Relaxed structures: P3121 Te(10-10) on Fm-3m Ar(100)

4 cells of Te(10-10) on 8 of Ar(100), with [1-21-3] along [011]; the film is strained by +3.0% and −2.1% in the plane and +0.6% along its normal. The learned potential PET-MAD placed the film on the substrate, for up to three pairs of terminations. DFT then relaxed up to 6 Å on each side of the interface, with the rest of the substrate held and the rest of the film rigid, and the same atoms of each slab alone.

The interface (Ar56Te72), relaxed in r2SCAN+rVV10:
128
Lattice="-7.3206 0 0 -3.6603 -14.6413 0 0 0 56" pbc="T T F"
Ar -7.377 -10.989 7.44
Ar -3.716 -10.989 7.44
Ar -7.377 -7.329 7.44
Ar -3.716 -7.329 7.44
Ar -7.377 -3.669 7.44
Ar -3.716 -3.669 7.44
Ar -3.716 -0.008 7.44
Ar -0.056 -0.008 7.44
Ar -9.18 -12.818 10.18
Ar -5.52 -12.818 10.18
Ar -9.18 -9.158 10.18
Ar -5.52 -9.158 10.18
Ar -5.52 -5.497 10.18
Ar -1.859 -5.497 10.18
Ar -5.52 -1.837 10.18
Ar -1.859 -1.837 10.18
Ar -7.321 -10.981 12.908
Ar -3.66 -10.981 12.908
Ar -7.321 -7.321 12.908
Ar -3.66 -7.321 12.908
Ar -7.321 -3.66 12.908
Ar -3.66 -3.66 12.908
Ar -3.66 0 12.908
Ar 0 0 12.908
Ar -9.151 -12.811 15.496
Ar -5.49 -12.811 15.496
Ar -9.151 -9.151 15.496
Ar -5.49 -9.151 15.496
Ar -5.49 -5.49 15.496
Ar -1.83 -5.49 15.496
Ar -5.49 -1.83 15.496
Ar -1.83 -1.83 15.496
Ar -7.321 -10.981 18.084
Ar -3.66 -10.981 18.084
Ar -7.321 -7.321 18.084
Ar -3.66 -7.321 18.084
Ar -7.321 -3.66 18.084
Ar -3.66 -3.66 18.084
Ar -3.66 0 18.084
Ar 0 0 18.084
Ar -5.41 -5.545 20.835
Ar -1.744 -5.537 20.807
Ar -5.52 -1.786 20.768
Ar -5.423 -12.871 20.894
Ar -9.105 -12.655 20.864
Ar -1.869 -1.89 20.979
Ar -7.437 -9.146 21.218
Ar -3.738 -9.119 21.189
Ar -7.079 -3.603 23.554
Ar -3.924 -0.157 23.638
Ar -5.48 -10.746 23.827
Ar -1.938 -7.461 23.815
Ar -4.024 -14.58 24.123
Ar -5.692 -7.065 24.147
Ar -3.432 -3.962 24.169
Ar -9.127 -11.398 24.305
Te -6.331 -12.852 27.011
Te -3.584 -9.174 27.008
Te -8.131 -5.499 26.998
Te -5.395 -1.845 27.006
Te -8.274 -9.014 27.942
Te -3.705 -12.67 27.968
Te -5.514 -5.332 27.976
Te -2.767 -1.676 27.954
Te -7.879 -11.649 28.995
Te -5.122 -7.976 29.002
Te -2.362 -4.317 28.988
Te -6.953 -0.666 28.995
Te -4.97 -11.032 30.798
Te -2.224 -7.375 30.799
Te -6.798 -3.714 30.801
Te -4.054 -0.056 30.801
Te -5.068 -14.451 31.827
Te -9.644 -10.791 31.827
Te -6.898 -7.131 31.827
Te -4.153 -3.471 31.827
Te -9.19 -13.419 32.833
Te -6.445 -9.758 32.833
Te -3.7 -6.098 32.833
Te -0.954 -2.438 32.833
Te -6.315 -12.832 34.652
Te -3.57 -9.171 34.652
Te -8.145 -5.511 34.652
Te -5.4 -1.851 34.652
Te -3.696 -12.621 35.718
Te -8.271 -8.961 35.718
Te -5.526 -5.301 35.718
Te -2.78 -1.64 35.718
Te -7.817 -11.588 36.724
Te -5.072 -7.928 36.724
Te -2.327 -4.268 36.724
Te -6.902 -0.607 36.724
Te -4.942 -11.002 38.543
Te -2.197 -7.341 38.543
Te -6.772 -3.681 38.543
Te -4.027 -0.021 38.543
Te -5.068 -14.451 39.609
Te -9.644 -10.791 39.609
Te -6.898 -7.131 39.609
Te -4.153 -3.471 39.609
Te -9.19 -13.419 40.616
Te -6.445 -9.758 40.616
Te -3.7 -6.098 40.616
Te -0.954 -2.438 40.616
Te -6.315 -12.832 42.434
Te -3.57 -9.171 42.434
Te -8.145 -5.511 42.434
Te -5.4 -1.851 42.434
Te -3.696 -12.621 43.5
Te -8.271 -8.961 43.5
Te -5.526 -5.301 43.5
Te -2.78 -1.64 43.5
Te -7.784 -11.559 44.498
Te -5.039 -7.899 44.498
Te -2.293 -4.238 44.498
Te -6.869 -0.578 44.498
Te -7.54 -14.574 46.395
Te -4.795 -10.914 46.395
Te -2.05 -7.253 46.395
Te -6.625 -3.593 46.395
Te -4.924 -14.348 47.502
Te -9.5 -10.688 47.502
Te -6.755 -7.027 47.502
Te -4.009 -3.367 47.502
Te -8.939 -13.23 48.434
Te -6.194 -9.569 48.434
Te -3.448 -5.909 48.434
Te -0.703 -2.249 48.434

The strained slab of P3121 Te(10-10) alone (Te72), relaxed in r2SCAN+rVV10:
72
Lattice="-7.3206 0 0 -3.6603 -14.6413 0 0 0 34.56" pbc="T T F"
Te -6.321 -12.791 6.608
Te -3.575 -9.131 6.607
Te -8.151 -5.471 6.607
Te -5.405 -1.81 6.607
Te -3.7 -12.637 7.567
Te -8.275 -8.976 7.567
Te -5.53 -5.316 7.567
Te -2.785 -1.656 7.567
Te -7.862 -11.606 8.607
Te -5.117 -7.946 8.607
Te -2.372 -4.285 8.607
Te -6.947 -0.625 8.607
Te -4.937 -10.981 10.419
Te -2.192 -7.32 10.419
Te -6.767 -3.66 10.419
Te -4.022 0 10.419
Te -5.033 -14.397 11.447
Te -9.609 -10.736 11.447
Te -6.864 -7.076 11.447
Te -4.118 -3.416 11.447
Te -9.155 -13.364 12.454
Te -6.41 -9.703 12.454
Te -3.665 -6.043 12.454
Te -0.92 -2.383 12.454
Te -6.28 -12.777 14.272
Te -3.535 -9.117 14.272
Te -8.11 -5.456 14.272
Te -5.365 -1.796 14.272
Te -3.661 -12.566 15.338
Te -8.236 -8.906 15.338
Te -5.491 -5.246 15.338
Te -2.746 -1.585 15.338
Te -7.783 -11.534 16.345
Te -5.037 -7.873 16.345
Te -2.292 -4.213 16.345
Te -6.868 -0.552 16.345
Te -7.653 -14.607 18.164
Te -4.907 -10.947 18.164
Te -2.162 -7.286 18.164
Te -6.738 -3.626 18.164
Te -5.033 -14.397 19.229
Te -9.609 -10.736 19.229
Te -6.864 -7.076 19.229
Te -4.118 -3.416 19.229
Te -9.155 -13.364 20.236
Te -6.41 -9.703 20.236
Te -3.665 -6.043 20.236
Te -0.92 -2.383 20.236
Te -6.28 -12.777 22.055
Te -3.535 -9.117 22.055
Te -8.11 -5.456 22.055
Te -5.365 -1.796 22.055
Te -3.661 -12.566 23.12
Te -8.236 -8.906 23.12
Te -5.491 -5.246 23.12
Te -2.746 -1.585 23.12
Te -7.749 -11.504 24.119
Te -5.004 -7.844 24.119
Te -2.259 -4.183 24.119
Te -6.834 -0.523 24.119
Te -7.505 -14.519 26.015
Te -4.76 -10.859 26.015
Te -2.015 -7.199 26.015
Te -6.59 -3.538 26.015
Te -4.89 -14.293 27.123
Te -9.465 -10.633 27.123
Te -6.72 -6.972 27.123
Te -3.974 -3.312 27.123
Te -8.904 -13.175 28.055
Te -6.159 -9.514 28.055
Te -3.414 -5.854 28.055
Te -0.668 -2.194 28.055
